Relaxed structures: R-3m PtCoO2(01-12) on Pm-3m BaNbO3(110)

4 cells of PtCoO2(01-12) on 3 of BaNbO3(110), with [2-1-10] along [1-10]; the film is strained by +2.6% and −0.4% in the plane and −0.6% along its normal. The learned potential PET-MAD placed the film on the substrate, for up to three pairs of terminations. DFT then relaxed up to 6 Å on each side of the interface, with the rest of the substrate held and the rest of the film rigid, and the same atoms of each slab alone.

The interface (12 Ba, 20 Co, 12 Nb, 76 O and 20 Pt atoms), relaxed in r2SCAN+rVV10:
140
Lattice="0 5.78 0 -12.2612 0 0 0 0 35.84" pbc="T T F"
O -10.216 1.558 6.659
O -6.129 1.558 6.659
O -2.042 1.558 6.659
Ba -8.174 2.951 7.734
Ba -4.087 2.951 7.734
Ba 0 2.951 7.734
Nb -10.22 0.18 7.859
Nb -6.133 0.18 7.859
Nb -2.046 0.18 7.859
O -12.258 5.768 7.894
O -8.171 5.768 7.894
O -4.084 5.768 7.894
O -10.218 4.267 9.26
O -6.131 4.267 9.26
O -2.044 4.267 9.26
O -10.217 1.361 9.428
O -6.13 1.361 9.428
O -2.043 1.361 9.428
Ba -8.177 5.751 10.749
Ba -4.09 5.751 10.749
Ba -0.003 5.751 10.749
Nb -10.216 2.888 10.753
O -8.174 2.889 10.752
Nb -6.129 2.888 10.753
O -4.087 2.889 10.752
Nb -2.042 2.888 10.753
O 0 2.889 10.752
O -10.218 1.445 12.213
O -6.131 1.445 12.213
O -2.044 1.445 12.213
O -10.218 4.335 12.213
O -6.131 4.335 12.213
O -2.044 4.335 12.213
O -0.007 5.748 13.628
O -8.185 5.773 13.611
O -4.077 5.778 13.624
Nb -10.234 0.012 13.66
Ba -8.155 2.884 13.676
Ba -0.016 2.872 13.703
Nb -6.131 5.763 13.684
Nb -2.037 5.76 13.674
Ba -4.098 2.881 13.752
O -6.13 4.217 14.859
O -2.06 4.243 14.991
O -6.134 1.321 15.084
O -10.271 1.391 15.13
O -1.991 1.356 15.142
O -10.226 4.293 15.081
O -8.112 2.785 16.276
Ba -8.183 0.123 16.436
O -4.189 2.788 16.436
O -0.007 2.905 16.407
Ba -4.076 0.184 16.523
Ba -0.055 5.777 16.642
Nb -10.189 3.021 16.662
Nb -1.986 2.933 16.761
Nb -6.181 3.061 16.829
O -6.083 4.749 17.266
O -2.441 4.511 17.556
O -9.584 4.324 17.796
O -1.142 2.841 18.741
O -7.279 2.859 18.752
O -1.082 0.044 18.998
O -7.374 0.062 18.958
Co -2.26 1.468 19.278
Co -8.468 1.474 19.398
Pt -11.469 2.831 19.365
Pt -5.369 2.835 19.428
Co -8.477 4.359 19.398
Co -2.22 4.371 19.398
Pt -11.483 0.035 19.639
Pt -5.456 0.023 19.552
O -3.427 0.02 19.892
O -3.406 2.891 19.86
O -9.548 0.023 20.007
O -9.566 2.894 19.954
O -7.916 4.327 21.221
O -1.802 4.323 21.232
O -7.916 1.457 21.289
O -1.796 1.455 21.264
Co -2.925 0.01 21.732
Co -2.931 2.883 21.726
Co -9.042 0.006 21.779
Pt -12.154 1.475 21.836
Pt -6.007 1.456 21.824
Co -9.06 2.89 21.762
Pt -12.136 4.302 21.777
Pt -5.999 4.313 21.777
O -4.059 1.446 22.277
O -10.194 1.452 22.295
O -10.194 4.331 22.279
O -4.065 4.332 22.268
O -8.556 2.892 23.589
O -2.43 2.891 23.572
O -8.556 5.776 23.601
O -2.429 5.777 23.576
Co -9.692 1.444 24.096
Co -3.561 1.444 24.096
Pt -6.627 2.889 24.096
Pt -0.497 2.889 24.096
Co -9.692 4.334 24.096
Co -3.561 4.334 24.096
Pt -6.627 5.779 24.096
Pt -0.497 5.779 24.096
O -10.819 2.889 24.603
O -4.689 2.889 24.603
O -10.819 5.778 24.603
O -4.689 5.778 24.603
O -9.181 1.444 25.904
O -3.051 1.444 25.904
O -9.181 4.334 25.904
O -3.051 4.334 25.904
Pt -7.243 1.443 26.382
Pt -1.113 1.443 26.382
Co -10.304 2.888 26.427
Co -4.173 2.888 26.427
Pt -7.243 4.333 26.382
Pt -1.113 4.333 26.382
Co -10.304 5.778 26.427
Co -4.173 5.778 26.427
O -11.434 1.443 26.91
O -5.303 1.443 26.91
O -11.434 4.333 26.91
O -5.303 4.333 26.91
O -9.819 2.886 28.27
O -3.688 2.886 28.27
O -9.819 5.777 28.27
O -3.688 5.777 28.27
Co -11.032 1.44 28.711
Co -4.901 1.44 28.711
Pt -7.843 2.889 28.66
Pt -1.713 2.889 28.66
Co -11.032 4.33 28.711
Co -4.901 4.33 28.711
Pt -7.843 5.779 28.66
Pt -1.713 5.779 28.66
O -12.094 2.885 29.203
O -5.964 2.885 29.203
O -12.094 5.775 29.203
O -5.964 5.775 29.203

The strained slab of R-3m PtCoO2(01-12) alone (20 Co, 40 O and 20 Pt atoms), relaxed in r2SCAN+rVV10:
80
Lattice="0 5.78 0 -12.2612 0 0 0 0 24" pbc="T T F"
O -7.257 2.865 6.86
O -1.127 2.865 6.86
O -7.258 5.755 6.86
O -1.127 5.755 6.86
Co -8.314 1.42 7.365
Co -2.184 1.42 7.365
Pt -11.506 2.865 7.411
Pt -5.375 2.865 7.411
Co -8.314 4.31 7.365
Co -2.184 4.31 7.365
Pt -11.506 5.755 7.411
Pt -5.376 5.755 7.411
O -9.527 2.865 7.821
O -3.396 2.865 7.82
O -9.526 5.755 7.82
O -3.396 5.755 7.821
O -7.923 1.42 9.176
O -1.792 1.42 9.176
O -7.923 4.31 9.176
O -1.792 4.31 9.176
Pt -12.13 1.42 9.7
Pt -5.999 1.42 9.7
Co -9.062 2.865 9.654
Co -2.931 2.865 9.654
Pt -12.13 4.31 9.7
Pt -5.999 4.31 9.7
Co -9.062 5.755 9.654
Co -2.931 5.755 9.654
O -10.196 1.42 10.183
O -4.066 1.42 10.183
O -10.196 4.31 10.183
O -4.066 4.31 10.183
O -8.563 2.865 11.491
O -2.432 2.865 11.491
O -8.563 5.755 11.491
O -2.432 5.755 11.491
Co -9.695 1.42 12.001
Co -3.565 1.42 12.001
Pt -6.631 2.865 12.001
Pt -0.5 2.865 12.001
Co -9.695 4.31 12.001
Co -3.565 4.31 12.001
Pt -6.631 5.755 12.001
Pt -0.5 5.755 12.001
O -10.823 2.864 12.508
O -4.692 2.864 12.508
O -10.823 5.754 12.508
O -4.692 5.754 12.508
O -9.185 1.42 13.809
O -3.054 1.42 13.809
O -9.185 4.31 13.809
O -3.054 4.31 13.809
Pt -7.247 1.419 14.287
Pt -1.116 1.419 14.287
Co -10.308 2.864 14.332
Co -4.177 2.864 14.332
Pt -7.247 4.308 14.287
Pt -1.116 4.308 14.287
Co -10.308 5.753 14.332
Co -4.177 5.753 14.332
O -11.437 1.419 14.815
O -5.306 1.419 14.815
O -11.437 4.309 14.815
O -5.306 4.309 14.815
O -9.822 2.862 16.175
O -3.692 2.862 16.175
O -9.822 5.752 16.175
O -3.692 5.752 16.175
Co -11.035 1.415 16.616
Co -4.905 1.415 16.616
Pt -7.847 2.865 16.565
Pt -1.716 2.865 16.565
Co -11.035 4.306 16.616
Co -4.905 4.306 16.616
Pt -7.847 5.755 16.565
Pt -1.716 5.755 16.565
O -12.098 2.861 17.108
O -5.967 2.861 17.108
O -12.098 5.751 17.108
O -5.967 5.751 17.108
